Relaxed structures from a DFT study of an adlayer of N(CH3)2 on W(110)

They can include metastable forms and reference structures, such as a clean host or a free molecule. Learned potentials proposed many of the starting structures, and made any amorphous part.

A slab (C14H42N7W64), relaxed in rev-vdW-DF2 with the first 32 atoms held:
127
Lattice="10.9878 0 0 -3.6626 10.3594 0 0 0 25" pbc="T T F"
W 0 0 6
W 2.747 0 6
W 5.494 0 6
W 8.241 0 6
W -0.916 2.59 6
W 1.831 2.59 6
W 4.578 2.59 6
W 7.325 2.59 6
W -1.831 5.18 6
W 0.916 5.18 6
W 3.663 5.18 6
W 6.41 5.18 6
W -2.747 7.769 6
W 0 7.769 6
W 2.747 7.769 6
W 5.494 7.769 6
W 0.916 1.295 8.243
W 3.663 1.295 8.243
W 6.41 1.295 8.243
W 9.156 1.295 8.243
W 0 3.885 8.243
W 2.747 3.885 8.243
W 5.494 3.885 8.243
W 8.241 3.885 8.243
W -0.916 6.475 8.243
W 1.831 6.475 8.243
W 4.578 6.475 8.243
W 7.325 6.475 8.243
W -1.831 9.064 8.243
W 0.916 9.064 8.243
W 3.663 9.064 8.243
W 6.41 9.064 8.243
W 1.852 2.586 10.497
W 4.546 2.6 10.495
W 7.336 2.595 10.467
W 10.048 2.604 10.487
W 0.948 5.169 10.495
W 3.641 5.183 10.497
W 6.433 5.165 10.487
W 9.145 5.174 10.467
W 0.004 7.771 10.477
W 2.73 7.796 10.488
W 5.496 7.772 10.488
W 8.208 7.78 10.5
W -0.899 10.333 10.488
W 4.611 10.348 10.501
W 1.827 10.358 10.477
W 7.322 10.357 10.488
W 0.952 1.276 12.592
W 6.425 1.305 12.557
W 0 3.849 12.572
W 5.493 3.92 12.573
W -0.932 6.464 12.557
W 4.541 6.493 12.592
W 9.129 1.245 12.704
W 3.684 1.403 12.726
W 1.809 6.366 12.726
W 7.352 6.524 12.704
W 3.612 9.034 12.684
W -1.782 9.094 12.684
W 0.915 9.064 12.786
W 6.409 9.064 12.848
W 2.746 3.885 12.948
W 8.241 3.884 12.884
N 9.777 0.195 14.549
H 5.771 3.283 14.525
H -0.277 4.487 14.524
N 6.704 7.573 14.548
N -0.538 8.72 14.481
N 2.368 9.407 14.481
H 0.866 0.66 14.627
H 6.64 1.124 14.605
H -1.149 6.644 14.604
H 4.625 7.109 14.625
N 3.659 2.68 14.653
N 1.835 5.089 14.653
N 8.24 3.884 14.915
H 3.033 0.319 15.049
H 2.46 7.448 15.048
C 5.958 0.372 15.101
H 4.947 0.77 15.139
H 0.544 6.997 15.139
C -0.466 7.395 15.1
H -2.492 8.437 15.101
H 4.321 9.691 15.1
C -0.079 0.835 15.213
H 8.297 1.844 15.161
C 4.888 3.243 15.225
C 0.606 4.524 15.224
H 8.184 5.924 15.162
C 5.57 6.933 15.211
H -0.25 1.907 15.37
H 5.741 5.861 15.368
C 2.437 8.413 15.544
C -0.607 9.713 15.544
H 1.912 1.882 15.553
H 3.582 5.886 15.553
C 7.616 8.038 15.594
C 5.2 10.089 15.594
H 0.765 3.538 15.672
H 4.729 4.229 15.676
C 2.874 2.295 15.841
C 8.265 2.736 15.777
C 8.215 5.032 15.777
C 2.62 5.473 15.841
H 5.286 2.59 16.026
H 0.208 5.176 16.027
H 6.373 0.358 16.128
H -0.881 7.409 16.127
H 0.157 0.38 16.195
H 5.335 7.387 16.194
H 1.582 8.456 16.236
H 3.345 8.515 16.165
H 7.175 8.832 16.204
H 5.641 9.295 16.204
H -1.516 9.611 16.166
H 0.247 9.67 16.236
H 8.58 0.514 16.312
H 7.9 7.253 16.312
H 3.427 1.554 16.446
H 9.156 2.757 16.44
H 7.323 5.011 16.44
H 2.067 6.213 16.447
H 7.383 2.703 16.453
H 2.696 3.124 16.531
H 2.798 4.642 16.53
H 9.097 5.064 16.454

A slab (C14H42N7W64), relaxed in rev-vdW-DF2 with the first 32 atoms held:
127
Lattice="10.9878 0 0 -3.6626 10.3594 0 0 0 25" pbc="T T F"
W 0 0 6
W 2.747 0 6
W 5.494 0 6
W 8.241 0 6
W -0.916 2.59 6
W 1.831 2.59 6
W 4.578 2.59 6
W 7.325 2.59 6
W -1.831 5.18 6
W 0.916 5.18 6
W 3.663 5.18 6
W 6.41 5.18 6
W -2.747 7.769 6
W 0 7.769 6
W 2.747 7.769 6
W 5.494 7.769 6
W 0.916 1.295 8.243
W 3.663 1.295 8.243
W 6.41 1.295 8.243
W 9.156 1.295 8.243
W 0 3.885 8.243
W 2.747 3.885 8.243
W 5.494 3.885 8.243
W 8.241 3.885 8.243
W -0.916 6.475 8.243
W 1.831 6.475 8.243
W 4.578 6.475 8.243
W 7.325 6.475 8.243
W -1.831 9.064 8.243
W 0.916 9.064 8.243
W 3.663 9.064 8.243
W 6.41 9.064 8.243
W 2.723 0.02 10.484
W 5.483 0.027 10.501
W 8.23 0.029 10.507
W 10.965 0.026 10.489
W -0.893 2.567 10.493
W 1.85 2.564 10.487
W 4.591 2.561 10.498
W 7.345 2.565 10.509
W 0.894 5.198 10.491
W 3.658 5.189 10.478
W 6.383 5.208 10.48
W 9.141 5.188 10.478
W -2.728 7.748 10.49
W 2.775 7.743 10.482
W 0.017 7.757 10.47
W 5.497 7.763 10.479
W 5.497 3.91 12.55
W -0.03 3.852 12.587
W 2.683 3.902 12.575
W 8.277 3.871 12.585
W 3.661 9.043 12.557
W -1.804 9.08 12.57
W 0.89 9.077 12.568
W 6.46 9.054 12.588
W 1.794 6.408 12.701
W 7.353 6.534 12.702
W 0.912 1.29 12.892
W 3.705 1.29 12.869
W 6.412 1.316 12.862
W 9.14 1.282 12.923
W -0.919 6.48 12.855
W 4.573 6.476 12.907
H 4.807 3.994 14.456
H 4.249 8.996 14.521
N 7.66 0.802 14.582
N 2.338 1.463 14.554
N 5.131 1.829 14.585
H 3.117 3.445 14.59
N 8.541 6.378 14.555
N 0.611 6.579 14.552
H 7.111 9.264 14.597
N 10.513 1.034 14.659
H 8.56 4.255 14.747
H 0.635 8.696 14.712
H 2.579 9.593 14.924
C 5.381 3.202 15.04
H 0.04 4.616 15
N 4.544 6.468 14.951
H -2.047 8.391 15.006
C 3.639 9.811 15.037
H 6.436 3.472 15.052
C 2.426 2.788 15.172
H 2.847 5.298 15.205
H 6.231 7.639 15.232
H -0.775 9.902 15.239
C 6.644 10.062 15.239
H 1.481 3.311 15.257
C 8.268 5.163 15.327
C 0.903 7.794 15.312
H 8.484 2.524 15.448
H 5.6 9.852 15.419
H 4.594 0.013 15.52
H -0.501 2.984 15.495
C 0.405 5.507 15.53
C -2.291 7.462 15.531
C 2.272 0.383 15.56
H 7.208 5.094 15.604
H 1.962 7.856 15.593
H 1.271 0.003 15.664
C 7.858 1.684 15.741
C 4.985 0.989 15.787
C -0.315 1.951 15.806
C 3.589 5.813 15.813
C 5.481 7.127 15.829
H 4.981 3.382 16.055
H 1.302 5.243 16.108
H 3.883 9.633 16.104
H 0.684 1.873 16.241
H 6.958 2.103 16.19
H 2.894 2.757 16.175
H -1.476 7.238 16.235
H 7.803 7.625 16.152
H 0.301 7.881 16.239
H 7.133 9.915 16.222
H 8.861 5.104 16.262
H -0.354 5.799 16.271
H 5.899 0.819 16.36
H 8.347 1.117 16.547
H 4.293 1.472 16.49
H 4.082 5.099 16.507
H 5.981 6.395 16.497
H 3.077 6.547 16.468
H 4.973 7.847 16.507
H 2.593 0.71 16.561
H 9.997 1.715 16.634

A slab (C16H48N8W64), relaxed in rev-vdW-DF2 with the first 32 atoms held:
136
Lattice="10.9878 0 0 -3.6626 10.3594 0 0 0 25" pbc="T T F"
W 0 0 6
W 2.747 0 6
W 5.494 0 6
W 8.241 0 6
W -0.916 2.59 6
W 1.831 2.59 6
W 4.578 2.59 6
W 7.325 2.59 6
W -1.831 5.18 6
W 0.916 5.18 6
W 3.663 5.18 6
W 6.41 5.18 6
W -2.747 7.769 6
W 0 7.769 6
W 2.747 7.769 6
W 5.494 7.769 6
W 0.916 1.295 8.243
W 3.663 1.295 8.243
W 6.41 1.295 8.243
W 9.156 1.295 8.243
W 0 3.885 8.243
W 2.747 3.885 8.243
W 5.494 3.885 8.243
W 8.241 3.885 8.243
W -0.916 6.475 8.243
W 1.831 6.475 8.243
W 4.578 6.475 8.243
W 7.325 6.475 8.243
W -1.831 9.064 8.243
W 0.916 9.064 8.243
W 3.663 9.064 8.243
W 6.41 9.064 8.243
W 2.719 0.004 10.491
W 8.214 0.006 10.494
W -0.884 2.577 10.473
W 1.807 2.598 10.479
W 4.62 2.579 10.494
W 7.301 2.595 10.482
W -1.808 5.172 10.479
W 0.883 5.193 10.473
W 3.686 5.174 10.482
W 6.367 5.191 10.494
W -2.72 7.766 10.491
W -0.043 7.777 10.508
W 2.773 7.763 10.494
W 5.46 7.78 10.482
W 1.864 10.348 10.482
W -3.62 10.351 10.508
W 2.759 3.872 12.542
W 8.227 3.897 12.542
W 3.659 1.307 12.559
W 9.167 1.318 12.559
W 1.82 6.452 12.559
W 7.327 6.463 12.559
W 6.409 9.044 12.566
W 0.915 9.084 12.566
W -0.001 3.885 12.794
W 0.986 1.296 12.882
W 6.429 1.302 12.881
W 5.493 3.885 12.889
W -0.987 6.474 12.882
W 4.558 6.467 12.88
W 3.661 9.064 12.852
W -1.832 9.064 12.973
H 9.179 2.33 14.43
H 1.805 5.445 14.428
N 0.275 2.534 14.517
N -0.278 5.234 14.516
H 6.41 8.223 14.47
H 0.911 9.905 14.471
N 6.167 2.665 14.603
N 4.818 5.105 14.602
N 4.328 7.876 14.605
N 2.993 10.252 14.605
N 1.565 0.112 14.709
H 10.084 0.786 14.674
H 3.493 0.98 14.671
H 7.951 3.782 14.689
H 3.034 3.987 14.686
H 7.495 6.785 14.671
H 0.896 6.985 14.684
N -1.566 7.658 14.711
C 10.052 1.859 14.94
C 0.931 5.912 14.941
H 1.899 8.476 14.945
H 5.421 9.652 14.947
C 5.518 8.575 15.05
C 1.803 9.553 15.049
H 4.188 2.482 15.209
H 6.797 5.288 15.212
C 7.335 3.128 15.334
C 3.649 4.642 15.332
C 2.784 0.536 15.382
H 2.138 2.748 15.444
H 8.843 5.034 15.439
C 8.201 7.237 15.382
H 8.338 0.74 15.545
H 2.645 7.031 15.546
C 5.172 2.279 15.605
C 5.812 5.491 15.606
H 0.243 8.347 15.622
H 7.078 9.785 15.613
H 7.968 2.347 15.719
C 1.099 2.95 15.657
C -1.107 4.821 15.652
H 3.016 5.424 15.715
C 7.413 0.249 15.814
C 3.57 7.52 15.814
H 5.202 1.224 15.862
H -1.035 3.759 15.866
H 1.016 4.01 15.877
H 5.781 6.546 15.863
C -0.706 7.911 15.884
H 7.694 8.057 15.878
H -0.376 10.077 15.885
C -2.96 10.218 15.879
H 9.849 1.909 16.026
H 1.136 5.853 16.027
H 5.773 8.372 16.112
H 1.548 9.755 16.112
H 2.603 1.279 16.168
H 7.068 3.725 16.215
H 3.915 4.046 16.214
H 8.38 6.498 16.174
H 0.507 0.771 16.451
H 6.834 0.918 16.463
H 5.313 2.834 16.549
H 4.149 6.85 16.462
H -0.511 6.998 16.455
H 3.295 8.362 16.452
H 4.027 9.767 16.452
H 0.829 2.433 16.589
H 5.67 4.936 16.55
H -0.833 5.331 16.587
H -1.203 8.569 16.606
H -2.466 9.558 16.601

A slab (C16H48N8W64), relaxed in rev-vdW-DF2 with the first 32 atoms held:
136
Lattice="10.9878 0 0 -3.6626 10.3594 0 0 0 25" pbc="T T F"
W 0 0 6
W 2.747 0 6
W 5.494 0 6
W 8.241 0 6
W -0.916 2.59 6
W 1.831 2.59 6
W 4.578 2.59 6
W 7.325 2.59 6
W -1.831 5.18 6
W 0.916 5.18 6
W 3.663 5.18 6
W 6.41 5.18 6
W -2.747 7.769 6
W 0 7.769 6
W 2.747 7.769 6
W 5.494 7.769 6
W 0.916 1.295 8.243
W 3.663 1.295 8.243
W 6.41 1.295 8.243
W 9.156 1.295 8.243
W 0 3.885 8.243
W 2.747 3.885 8.243
W 5.494 3.885 8.243
W 8.241 3.885 8.243
W -0.916 6.475 8.243
W 1.831 6.475 8.243
W 4.578 6.475 8.243
W 7.325 6.475 8.243
W -1.831 9.064 8.243
W 0.916 9.064 8.243
W 3.663 9.064 8.243
W 6.41 9.064 8.243
W 0.028 0.002 10.469
W 2.719 0.017 10.496
W 5.527 0.003 10.498
W 8.208 0.011 10.509
W -0.888 2.573 10.496
W 1.803 2.588 10.469
W 4.611 2.579 10.509
W 7.292 2.587 10.498
W -1.832 5.181 10.478
W 0.896 5.198 10.474
W 3.683 5.178 10.472
W 6.38 5.184 10.489
W -2.727 7.751 10.474
W 0.001 7.769 10.478
W 2.776 7.765 10.489
W 5.474 7.771 10.472
W 2.723 3.871 12.531
W 6.434 9.078 12.531
W 3.66 1.308 12.573
W 9.159 1.282 12.573
W 8.249 3.858 12.562
W 1.78 6.439 12.649
W 7.377 6.51 12.649
W 0.908 9.092 12.562
W 0.021 3.8 12.7
W -0.915 6.475 12.745
W -1.852 9.149 12.7
W 4.578 6.475 12.763
W 5.509 3.881 12.878
W 3.648 9.068 12.878
W 0.916 1.295 13.026
W 6.41 1.295 12.976
H 2.909 3.948 14.527
H 7.972 4.257 14.546
N 4.708 5.136 14.505
N 8.613 6.277 14.451
N 0.544 6.673 14.451
N 4.449 7.814 14.505
H 1.186 8.692 14.546
H 6.248 9.003 14.526
N 6.986 0.004 14.694
N 5.834 2.586 14.694
H 2.668 5.718 14.711
H 6.489 7.232 14.71
H 9.04 0.38 14.753
H 3.78 2.21 14.752
N 0.359 2.663 14.771
N -2.19 10.287 14.771
H 3.529 0.136 14.858
H 9.291 2.455 14.858
H -1.256 4.549 14.857
C 3.346 4.892 14.944
C 5.811 8.058 14.944
H -0.574 8.4 14.857
C 8.735 4.949 14.998
C 0.422 8 14.998
H 0.629 4.745 15.147
H -2.46 8.204 15.147
H 4.994 0.028 15.335
H 7.826 2.562 15.336
H 6.599 5.346 15.356
H 2.559 7.604 15.357
C 8.212 0.19 15.453
C 4.608 2.401 15.453
H 2.358 2.655 15.478
H 6.799 10.293 15.48
C 2.69 0.074 15.556
C -0.858 2.516 15.556
C 0.573 5.744 15.573
C -2.404 7.205 15.572
C 6.849 2.754 15.744
C 5.562 5.378 15.673
C 3.595 7.572 15.673
C 2.308 10.196 15.744
C 1.357 2.803 15.844
C -3.187 10.147 15.845
H 3.268 4.709 16.034
H 5.889 8.241 16.033
H 4.358 3.276 16.056
H 8.485 4.911 16.077
H 0.672 8.038 16.077
H 4.799 9.673 16.056
H 2.675 0.952 16.207
H 8.152 1.004 16.175
H 4.668 1.587 16.175
H 10.145 1.638 16.206
H -0.996 3.372 16.242
H 6.861 3.732 16.212
H -0.313 5.81 16.219
H 1.437 5.941 16.234
H 5.414 6.332 16.176
H 3.744 6.618 16.177
H 7.72 7.008 16.233
H -1.517 7.139 16.218
H 2.296 9.218 16.212
H -0.834 9.578 16.242
H 1.298 3.766 16.372
H -3.127 9.183 16.373
H 5.373 4.631 16.453
H 3.784 8.319 16.453
H 0.658 0.522 16.637
H 6.156 0.523 16.577
H 1.174 2.068 16.637
H 6.663 2.067 16.577

A slab (C16H48N8W64), relaxed in rev-vdW-DF2 with the first 32 atoms held:
136
Lattice="10.9878 0 0 -3.6626 10.3594 0 0 0 25" pbc="T T F"
W 0 0 6
W 2.747 0 6
W 5.494 0 6
W 8.241 0 6
W -0.916 2.59 6
W 1.831 2.59 6
W 4.578 2.59 6
W 7.325 2.59 6
W -1.831 5.18 6
W 0.916 5.18 6
W 3.663 5.18 6
W 6.41 5.18 6
W -2.747 7.769 6
W 0 7.769 6
W 2.747 7.769 6
W 5.494 7.769 6
W 0.916 1.295 8.243
W 3.663 1.295 8.243
W 6.41 1.295 8.243
W 9.156 1.295 8.243
W 0 3.885 8.243
W 2.747 3.885 8.243
W 5.494 3.885 8.243
W 8.241 3.885 8.243
W -0.916 6.475 8.243
W 1.831 6.475 8.243
W 4.578 6.475 8.243
W 7.325 6.475 8.243
W -1.831 9.064 8.243
W 0.916 9.064 8.243
W 3.663 9.064 8.243
W 6.41 9.064 8.243
W 2.716 0.01 10.486
W 5.511 0.003 10.496
W 8.203 0.009 10.49
W -0.885 2.581 10.486
W 1.807 2.595 10.485
W 4.615 2.582 10.491
W 7.307 2.588 10.496
W -1.81 5.174 10.489
W 0.884 5.195 10.488
W 3.67 5.182 10.478
W 6.397 5.196 10.48
W -2.716 7.755 10.488
W -0.022 7.775 10.488
W 2.759 7.754 10.479
W 5.486 7.768 10.478
W -3.639 10.356 10.484
W 2.764 3.886 12.547
W 6.392 9.065 12.546
W 3.668 1.262 12.565
W 9.15 1.33 12.565
W 8.224 3.897 12.575
W 0.932 9.054 12.573
W 5.525 3.79 12.727
W 7.282 6.421 12.653
W 1.874 6.53 12.653
W 4.578 6.476 12.735
W 3.63 9.162 12.726
W 0.915 1.295 12.847
W -0.915 6.475 12.823
W -1.841 9.071 12.848
W 0.01 3.879 12.85
W 6.409 1.296 13.028
N 3.118 6.321 14.443
N 6.035 6.636 14.443
H 3.653 0.539 14.45
H 9.165 2.047 14.455
H 2.494 4.294 14.513
N -0.639 5.117 14.529
N -1.191 7.833 14.525
H 6.654 8.668 14.512
N 1.568 0.103 14.622
N 0.262 2.487 14.621
H 8.331 4.504 14.701
H 0.827 8.442 14.699
H 10.268 0.635 14.759
H 2.554 1.954 14.754
N 5.845 2.694 14.818
H 4.259 4.606 14.824
H 4.889 8.35 14.819
N 3.308 10.262 14.818
C 2.72 0.901 14.981
C 10.1 1.689 14.984
C 3.259 4.993 14.975
H 0.89 6.446 14.981
H 8.277 6.494 14.979
C 5.89 7.965 14.972
H 4.921 0.094 15.237
H 7.894 2.504 15.237
H 6.12 4.716 15.18
H 3.031 8.242 15.177
H 3.786 2.818 15.292
C 9.27 4.527 15.302
C -0.113 8.424 15.298
H 5.366 10.137 15.292
C 0.354 5.637 15.467
C -2.193 7.319 15.457
H 9.503 3.529 15.648
C 6.093 5.726 15.579
C 3.06 7.234 15.578
H -0.344 9.424 15.639
C 6.981 2.755 15.747
H 8.045 8.033 15.746
C 2.172 10.202 15.747
C 4.74 2.727 15.785
H 1.826 3.402 15.768
H 1.091 4.92 15.787
H 7.327 9.555 15.776
C 4.412 10.23 15.785
C 0.916 2.832 15.9
C -2.744 10.116 15.904
H 2.997 0.842 16.052
H 9.826 1.749 16.055
H 3.024 4.939 16.058
H 6.122 8.022 16.056
H 7.089 3.733 16.242
H 9.02 5.096 16.21
H 6.986 5.912 16.201
H 2.167 7.047 16.201
H 0.135 7.859 16.21
H 2.064 9.225 16.242
H 5.231 5.832 16.255
H 3.922 7.129 16.254
H 8.091 0.751 16.441
H 4.725 1.847 16.442
H -0.129 5.999 16.388
H -1.722 6.98 16.395
H 0.624 0.609 16.514
H 1.222 1.98 16.505
H 0.221 3.403 16.536
H 4.864 3.592 16.464
H 4.288 9.366 16.465
H -2.05 9.536 16.532
H 5.985 0.546 16.576
H 6.83 2.053 16.576
